Relaxed structures: amorphous La50Ti35Sc15 oxide

A learned potential made each cell by melting and quenching, and DFT then relaxed it at 0 K.

A cell of the glass, with its volume free (La18O62Sc6Ti13), relaxed in r2SCAN+rVV10:
99
Lattice="11.0134 0 0 0 11.0134 0 0 0 11.0134" pbc="T T T"
La 9.159 8.58 0.003
Ti 9.146 4.948 0.072
La 5.3 3.595 0.249
O 0.548 8.194 0.294
Ti 3.297 7.17 0.606
O 4.757 6.148 0.705
O 6.924 8.251 0.718
O 8.269 10.784 0.888
O 2.213 0.033 0.951
O 10.857 1.967 1.018
O 8.514 3.674 1.14
O 10.993 4.74 1.095
O 9.198 6.476 1.2
O 3.93 8.83 1.242
Sc 6.422 10.178 1.218
O 3.135 3.028 1.415
O 5.366 1.096 1.497
Ti 3.496 1.241 1.492
Sc 0.442 6.592 1.684
La 0.078 10.886 1.962
La 6.913 6.315 2.084
O 2.443 6.822 2.287
O 5.86 4.135 2.375
La 10.337 3.422 2.916
O 8.774 8.228 3.088
La 3.779 5.015 3.195
O 1.08 9.282 3.2
O 3.146 0.761 3.25
O 6.499 10.209 3.281
La 3.328 8.877 3.501
La 6.289 1.98 3.566
O 10.787 6.097 3.584
O 1.662 3.898 3.794
O 5.193 6.852 3.778
O 0.491 1.449 3.936
O 4.183 2.979 4.122
O 9.464 10.579 4.11
Ti 2.231 2.157 4.207
O 8.081 5.573 4.206
Ti 7.937 9.61 4.222
O 8.43 2.568 4.341
Ti 9.267 6.922 4.3
La 0.249 9.176 5.296
O 7.957 8.143 5.441
O 2.14 7.726 5.463
O 4.385 9.45 5.512
O 5.344 1.326 5.685
Sc 8.398 4.105 5.684
O 10.503 3.569 5.828
O 6.254 3.976 5.839
La 1.157 5.507 5.753
La 9.725 1.195 5.875
O 2.621 2.209 5.938
La 6.059 6.752 5.912
O 10.27 7.103 5.888
O 7.382 10.626 5.884
Ti 4.548 3.18 5.987
O 3.578 4.85 6.097
Ti 5.453 10.62 6.305
O 1.394 10.496 6.723
O 7.973 5.735 7.083
O 9.704 10.022 7.154
O 8.642 2.914 7.395
O 6.092 8.85 7.441
La 2.91 8.701 7.457
Ti 7.865 9.662 7.587
O 10.701 5.297 7.657
Sc 9.505 6.882 7.783
O 4.465 10.937 7.835
O 4.563 3.027 7.853
Ti 10.605 3.547 7.9
La 2.514 1.409 8.061
O 5.089 5.974 8.129
O 2.21 6.304 8.139
O 10.903 1.325 8.176
Ti 3.48 4.99 8.184
O 1.454 3.553 8.285
O 0.421 8.351 8.305
La 6.841 4.067 8.364
Ti 0.148 10.383 8.48
O 7.491 0.009 8.646
O 8.251 8.229 8.81
O 1.921 10.361 9.178
Sc 5.606 0.705 9.363
O 9.935 3.708 9.708
Ti 0.881 7.168 9.723
La 5.92 7.688 9.672
O 10.214 6.504 9.791
O 3.562 4.354 9.862
O 3.337 8.065 9.871
O 6.742 2.283 9.961
O 10.304 10.476 10.067
O 3.836 1.228 10.316
La 9.021 1.49 10.357
O 7.371 5.395 10.359
O 5.429 10.039 10.385
Sc 3.317 10.058 10.612
La 1.401 3.582 10.779
O 1.817 6.044 10.933

A cell of the glass, with its volume free (La19O62Sc5Ti13), relaxed in r2SCAN+rVV10:
99
Lattice="11.2679 0 0 0 11.2679 0 0 0 11.2679" pbc="T T T"
O 7.842 8.908 0.085
O 3.728 5.553 0.215
O 2.221 1.15 0.497
La 10.351 3.582 0.503
O 6.44 4.495 0.48
La 6.539 2.088 0.669
O 9.153 5.74 0.745
La 3.868 10.821 0.714
O 10.687 1.091 1.107
Sc 1.879 5.566 1.302
Ti 6.446 7.918 1.253
O 4.797 8.518 1.275
O 4.382 3.077 1.358
La 9.166 10.459 1.419
Ti 4.754 4.798 1.559
O 8.493 3.18 1.913
Sc 7.806 5.089 2.02
O 7.08 0.436 2.348
O 0.809 4.006 2.285
O 6.064 6.355 2.291
O 2.24 9.887 2.253
O 1.512 7.051 2.591
O 7.47 8.81 2.645
La 1.39 1.548 2.669
O 3.454 5.247 2.841
O 3.732 0.625 3.125
Ti 1.223 8.737 3.115
O 10.755 9.425 3.191
O 6.295 3.847 3.545
Sc 6.605 10.354 3.781
O 10.583 1.346 3.925
La 8.37 1.936 3.932
O 8.442 5.762 3.875
O 4.8 9.482 3.944
La 4.282 7.207 3.999
Ti 3.239 10.493 4.258
La 1.431 4.737 4.438
La 9.014 8.135 4.362
O 8.797 10.691 4.362
O 1.319 11.091 4.508
O 2.295 8.688 4.677
O 10.978 6.618 4.815
Ti 10.738 10.989 4.753
La 4.696 2.076 4.913
O 2.383 2.719 4.882
Ti 6.857 4.722 5.029
O 6.557 0.648 5.118
Ti 9.684 5.389 5.36
O 8.506 3.806 5.458
O 5.87 6.241 5.591
O 2.825 6.153 5.697
O 7.16 8.767 5.73
O 3.662 0.016 5.782
O 10.511 9.152 6.03
O 6.026 3.673 6.243
O 10.948 4.352 6.184
O 10.655 0.332 6.49
O 8.69 6.344 6.554
La 1.182 7.64 6.588
La 7.898 10.786 6.724
La 1.887 1.215 6.861
Sc 6.95 7.308 7.149
La 4.188 4.877 7.246
O 4.089 2.263 7.411
O 8.426 1.731 7.54
Ti 10.769 10.004 7.702
La 9.275 3.84 7.941
O 1.208 10.252 8.056
O 2.236 4.53 8.516
O 5.413 6.521 8.468
O 6.748 0.132 8.626
Sc 5.684 1.951 8.634
O 10.878 8.255 8.624
O 7.578 8.708 8.567
O 2.06 7.217 8.782
O 9.587 10.835 8.849
O 1.611 1.702 9.021
O 7.862 5.467 9.05
O 10.669 5.347 9.235
Ti 8.559 1.223 9.335
O 5.154 3.978 9.281
Ti 1.156 5.535 9.541
O 10.04 2.236 9.762
O 7.394 2.652 9.761
Ti 6.327 5.256 9.935
Ti 7.026 9.954 9.876
La 9.154 7.234 10.148
Ti 0.927 8.475 10.125
La 4.087 7.682 10.158
O 5.33 9.684 10.228
La 3.092 2.924 10.285
La 0.474 0.386 10.399
O 4.882 1.326 10.366
O 2.388 9.485 10.563
O 7.916 0.209 10.881
O 6.327 6.902 10.897
O 1.254 4.346 10.994
O 1.086 6.891 11.069
O 10.869 9.287 11.098

A cell of the glass, with its volume free (La18O62Sc6Ti13), relaxed in r2SCAN+rVV10:
99
Lattice="11.091 0 0 0 11.091 0 0 0 11.091" pbc="T T T"
Sc 0.62 1.294 0.004
O 1.241 7.331 0.065
O 4.898 0.267 0.213
O 9.606 8.534 0.155
O 9.984 0.296 0.415
O 0.352 3.196 0.606
Ti 3.151 11.089 0.685
La 7.425 1.23 0.869
Ti 9.897 4.175 0.874
O 4.389 5.754 0.94
O 8.485 6.147 1.131
Sc 7.661 8.115 1.204
Sc 10.55 6.966 1.261
La 2.838 3.623 1.376
La 6.443 4.898 1.576
O 2.116 1.164 1.701
O 7.535 10.093 1.678
O 8.483 3.289 1.789
La 3.041 7.435 1.809
Sc 9.673 10.158 1.976
O 3.321 9.803 2.063
O 4.878 3.196 2.335
O 10.579 5.053 2.38
O 6.398 7.617 2.573
O 9.476 8.164 2.733
O 0.879 7.283 2.856
O 0.298 10.002 3.01
O 2.701 5.27 3.093
O 9.031 0.551 3.28
La 5.443 9.556 3.428
O 4.327 0.822 3.559
O 6.033 5.406 3.947
La 2.129 0.037 3.998
Ti 5.068 2.396 3.992
La 9.301 2.879 3.95
Sc 0.832 5.438 3.974
Ti 11.073 8.441 4.013
O 3.84 7.481 4.068
O 6.857 2.685 4.181
O 0.578 3.324 4.222
Ti 4.281 5.611 4.269
La 8.043 6.909 4.293
O 6.669 10.939 4.837
Ti 8.462 10.984 4.9
O 4.163 3.752 5.017
O 10.587 6.776 5.063
O 8.636 4.71 5.24
O 9.39 9.376 5.172
O 1.21 8.986 5.321
O 6.462 8.292 5.359
O 4.011 10.122 5.512
O 1.818 4.964 5.752
O 1.31 1.268 5.943
O 8.969 1.319 5.875
Ti 1.106 3.133 5.984
O 4.452 5.999 6.078
O 5.228 1.797 6.17
La 6.476 3.908 6.268
Ti 5.281 0.058 6.446
La 3.369 8.066 6.406
O 8.294 6.914 6.733
Ti 9.513 5.299 6.832
O 10.679 3.632 6.913
Ti 3.318 4.742 6.995
Ti 7.004 8.372 7.064
La 10.56 8.478 7.11
O 6.698 10.237 7.334
O 2.414 3.127 7.526
O 4.864 4.318 8.035
O 8.349 4.595 8.016
O 10.59 6.252 8.019
O 5.52 7.864 7.979
O 4.25 0.046 8.086
La 1.711 0.367 8.116
O 2.692 6.011 8.114
La 9.279 1.653 8.158
O 6.92 2.452 8.239
O 1.705 8.876 8.232
O 10.495 10.614 8.374
O 8.502 8.728 8.527
O 0.276 1.975 9.2
La 4.418 2.278 9.181
La 0.909 4.416 9.25
Ti 7.298 3.612 9.597
La 8.561 6.645 9.644
La 5.807 9.822 9.63
La 4.584 6.16 9.728
O 7.769 0.175 9.898
Sc 9.324 10.046 9.917
O 6.73 5.298 10.102
Ti 1.93 8.616 10.058
O 2.611 1.301 10.279
O 8.873 3.127 10.316
O 2.983 4.166 10.258
O 3.674 8.435 10.413
O 6.653 7.946 10.631
O 10.419 5.494 10.747
O 6.111 2.895 10.83
O 1.573 10.237 10.8

A cell of the glass, with its volume free (La19O62Sc5Ti13), relaxed in r2SCAN+rVV10:
99
Lattice="11.197 0 0 0 11.197 0 0 0 11.197" pbc="T T T"
O 10.641 11.104 0.224
O 7.342 10.024 0.32
O 1.959 9.871 0.448
Ti 4.766 3.602 0.828
Sc 1.248 0.693 0.89
O 9.496 6.131 0.921
La 4.973 6.978 0.893
Ti 7.97 5.028 1.008
Sc 8.709 8.041 1.014
O 1.075 5.176 1.186
O 0.295 2.445 1.278
Ti 0.984 6.961 1.298
O 3.119 3.14 1.394
O 10.792 8.397 1.439
O 6.112 4.801 1.513
O 2.681 7.513 1.613
O 8.647 3.542 1.701
La 9.41 1.223 1.801
O 6.728 0.69 2.014
O 4.742 9.264 2.103
Ti 2.97 9.648 2.098
O 2.871 0.286 2.236
Ti 7.097 9.993 2.238
O 7.021 8.103 2.334
O 8.827 10.04 2.655
La 10.63 4.509 2.768
O 5.165 2.55 2.916
O 0.156 0.195 3.055
O 0.549 6.774 3.189
O 8.285 5.699 3.311
O 4.821 6.402 3.262
La 2.899 2.286 3.652
La 10.936 9.001 3.729
O 2.279 9.099 3.687
Ti 5.873 1.03 3.81
Sc 5.589 8.157 3.861
O 10.045 2.435 3.951
La 6.152 4.431 4.005
O 6.371 10.228 4.055
La 2.685 6.465 4.166
O 1.33 4.138 4.272
Ti 11.113 1.086 4.612
O 4.453 0.758 4.937
O 6.947 1.912 4.905
Ti 8.609 6.205 4.985
O 9.312 7.936 5.006
O 3.956 4.15 5.086
O 10.276 5.302 5.287
O 6.803 7.32 5.314
O 1.616 1.049 5.395
O 4.253 7.954 5.445
O 9.866 0.213 5.537
O 7.653 4.771 5.758
La 2.944 10.032 5.832
Ti 0.616 4.56 5.88
O 0.667 9.377 5.92
La 8.085 9.801 5.855
La 8.815 2.555 6.272
O 0.001 2.96 6.449
O 2.042 5.687 6.393
Ti 5.672 7.441 6.769
Ti 3.685 4.36 6.888
O 5.875 9.187 7.223
O 7.727 0.389 7.424
La 5.531 1.041 7.392
O 5.072 3.319 7.542
O 4.482 5.951 7.515
Ti 0.102 8.879 7.555
O 9.46 9.169 7.642
O 3.315 0.313 7.683
La 1.256 1.555 7.895
O 2.387 8.785 7.91
O 2.365 3.693 8.034
O 0.12 7.086 7.964
O 6.907 6.836 8.097
O 8.006 3.401 8.278
O 10.108 1.761 8.598
La 2.417 6.776 8.721
O 0.38 10.168 8.93
La 6.158 4.775 9.044
La 9.261 10.954 9.256
La 6.653 8.761 9.537
Ti 9.15 3.012 9.625
La 9.746 6.362 9.563
La 3.268 10.264 9.633
O 5.566 11.063 9.618
O 10.627 4.159 9.756
O 4.456 8.13 9.996
O 1.949 1.321 10.288
O 9.379 8.583 10.358
O 8.075 4.525 10.458
O 0.829 7.261 10.564
O 8.325 1.589 10.661
O 5.531 2.532 10.83
La 1.631 3.646 10.791
O 4.182 4.919 10.803
Sc 0.116 9.264 10.89
Sc 6.503 0.808 11.135
O 7.18 6.966 11.094

A cell of the glass, with its volume free (La18O62Sc6Ti13), relaxed in r2SCAN+rVV10:
99
Lattice="11.1396 0 0 0 11.1396 0 0 0 11.1396" pbc="T T T"
O 0.557 1.042 0.081
O 5.401 10.107 0.19
La 4.75 2.811 0.372
O 5.636 5.034 0.365
O 9.688 9.56 0.481
Ti 9.893 3.695 0.57
La 1.566 5.735 0.594
O 2.298 10.329 0.721
La 5.339 7.954 0.862
La 7.689 11.127 0.894
Ti 0.394 10.062 0.964
O 7.502 6.397 1.057
O 10.342 5.336 1.387
O 2.923 1.858 1.695
Ti 1.125 1.988 1.834
O 5.912 1.151 1.951
O 10.321 2.711 2.079
O 1.46 3.921 2.089
La 9.392 7.604 2.089
O 0.497 8.644 2.108
O 7.317 9.02 2.088
La 4.043 10.928 2.132
Ti 6.3 5.151 2.261
O 0.007 0.099 2.431
O 2.79 6.68 2.417
O 5.115 3.791 2.578
O 8.517 0.915 2.968
O 4.59 8.858 3.168
Sc 10.941 4.396 3.311
O 5.609 6.498 3.306
O 7.555 4.457 3.353
Ti 10.093 1.372 3.614
O 1.03 1.89 3.686
Ti 3.716 7.229 3.772
La 6.548 2.056 3.981
La 3.099 3.448 3.953
O 10.007 6.117 3.999
O 4.204 1.043 4.203
O 9.427 8.756 4.179
La 6.811 9.03 4.283
La 0.659 9.702 4.405
O 9.765 3.099 4.593
O 1.059 4.378 4.877
O 3.688 5.707 4.894
O 2.721 8.142 5.125
Sc 8.686 4.857 5.171
O 7.059 11.095 5.172
O 10.393 0.47 5.257
Sc 5.749 5.358 5.327
O 5.063 3.426 5.373
O 7.616 6.795 5.396
Ti 9.619 7.529 5.585
Ti 3.607 0.877 5.903
O 0.198 8.065 5.959
O 2.493 10.524 6.04
O 2.515 2.259 6.072
O 7.291 4.026 6.187
La 1.577 6.145 6.193
La 0.312 2.567 6.351
O 9.97 5.781 6.59
O 5.096 9.1 6.722
La 8.514 0.05 6.904
O 8.931 8.715 6.891
Ti 3.344 9.014 6.859
O 4.905 1.134 7.104
O 5.435 5.988 7.125
Sc 5.787 3.099 7.267
La 6.939 7.684 7.706
O 2.813 7.444 7.821
O 1.319 4.291 7.929
O 7.251 1.754 7.997
O 3.974 3.59 8.101
O 9.708 2.784 8.407
O 1.161 1.643 8.683
O 3.127 9.906 8.671
O 10.025 0.1 8.821
La 10.275 5.174 8.814
O 7.441 9.866 8.821
Ti 2.484 3.092 8.946
O 6.563 4.119 9.146
La 4.252 5.727 9.08
La 5.433 11.02 9.055
O 8.51 6.723 9.4
La 9.779 8.903 9.384
Ti 7.749 2.675 9.507
Ti 10.574 1.593 9.63
Sc 2.07 8.251 9.571
O 0.476 6.937 9.729
O 6.017 7.062 9.843
O 3.531 1.523 9.866
Sc 2.069 0.16 9.972
O 0.719 9.663 10.091
O 2.851 4.167 10.409
O 6.556 1.638 10.466
Ti 7.242 5.734 10.482
O 0.103 3.669 10.582
O 8.554 4.332 10.568
O 3.246 7.222 10.743
O 9.105 1.925 10.852

A cell of the glass, with its volume free (La19O62Sc5Ti13), relaxed in r2SCAN+rVV10:
99
Lattice="11.2319 0 0 0 11.2319 0 0 0 11.2319" pbc="T T T"
O 7.64 4.248 0.023
O 2.529 6.292 0.146
La 1.725 3.443 0.28
O 10.353 4.525 0.304
Ti 10.688 1.186 0.564
La 8.97 8.969 0.779
O 10.72 10.629 0.804
Ti 9.001 3.452 0.897
O 2.901 1.156 1.095
O 2.912 9.029 1.092
O 3.972 3.838 1.172
O 11.17 7.645 1.164
O 6.225 1.866 1.335
O 8.284 6.674 1.263
O 6.27 9.979 1.401
Ti 7.156 0.451 1.872
O 8.916 1.448 1.944
O 0.277 2.008 1.961
Sc 3.281 5.563 2.125
O 5.027 6.597 2.11
O 1.256 4.739 2.217
Sc 1.331 8.45 2.423
O 8.922 4.177 2.605
La 10.491 5.945 2.585
Ti 2.761 0.352 2.756
La 4.74 8.766 2.872
O 8.699 9.785 2.926
La 6.879 5.774 3.133
O 1.55 10.308 3.143
O 4.378 11.082 3.212
La 4.828 2.522 3.283
O 2.563 7.213 3.304
La 10.571 11.062 3.398
O 6.92 0.776 3.701
O 3.424 4.449 3.876
O 6.677 7.977 4.035
O 11.025 8.54 4.034
O 2.637 1.585 4.095
La 1.164 3.302 4.077
La 8.556 2.488 4.221
O 6.583 3.693 4.158
O 8.891 6.559 4.43
Sc 8.653 8.666 4.595
O 10.717 1.666 4.918
O 11.117 5.159 4.901
O 5.543 5.912 5.388
La 3.015 6.129 5.495
O 4.411 8.384 5.54
O 9.737 10.298 5.508
Ti 5.996 7.655 5.793
Ti 0.053 8.88 5.913
O 5.034 2.14 6.017
Ti 9.829 5.842 5.952
La 6.334 0.052 6.057
O 1.534 7.916 6.193
O 7.318 9.047 6.181
O 8.216 1.504 6.366
O 2.11 3.872 6.483
La 6.306 3.949 6.543
O 8.63 4.559 6.459
O 9.904 7.756 6.519
Sc 10.088 0.761 6.662
O 4.213 10.93 6.831
O 0.621 10.323 7.043
La 3.148 1.589 7.152
La 3.082 9.097 7.634
O 10.97 2.595 7.718
Ti 0.791 4.083 7.74
O 10.828 5.479 7.672
O 6.334 7.069 7.691
O 3.517 6.702 7.87
La 8.289 8.469 8.302
O 5.114 4.539 8.413
O 9.488 0.102 8.588
O 6.87 10.529 8.694
Ti 5.03 6.333 8.764
La 9.123 3.757 8.894
O 7.223 2.306 9.013
O 2.554 11.017 9.067
Ti 7.936 0.622 9.42
O 1.193 4.441 9.447
O 8.677 6.059 9.494
La 0.296 10.386 9.501
O 3.366 2.377 9.675
O 1.68 8.347 9.696
O 4.523 8.374 9.849
O 10.086 8.571 9.795
La 0.077 6.57 10.123
O 4.917 0.316 10.495
Ti 3.213 0.763 10.472
O 5.714 5.872 10.516
O 7.272 8.167 10.467
O 0.819 1.285 10.596
La 5.45 3.313 10.627
Sc 5.98 9.856 10.591
O 9.416 2.142 10.705
Ti 7.475 6.304 10.857
Ti 3.025 7.947 10.869
O 7.842 11.084 11.08
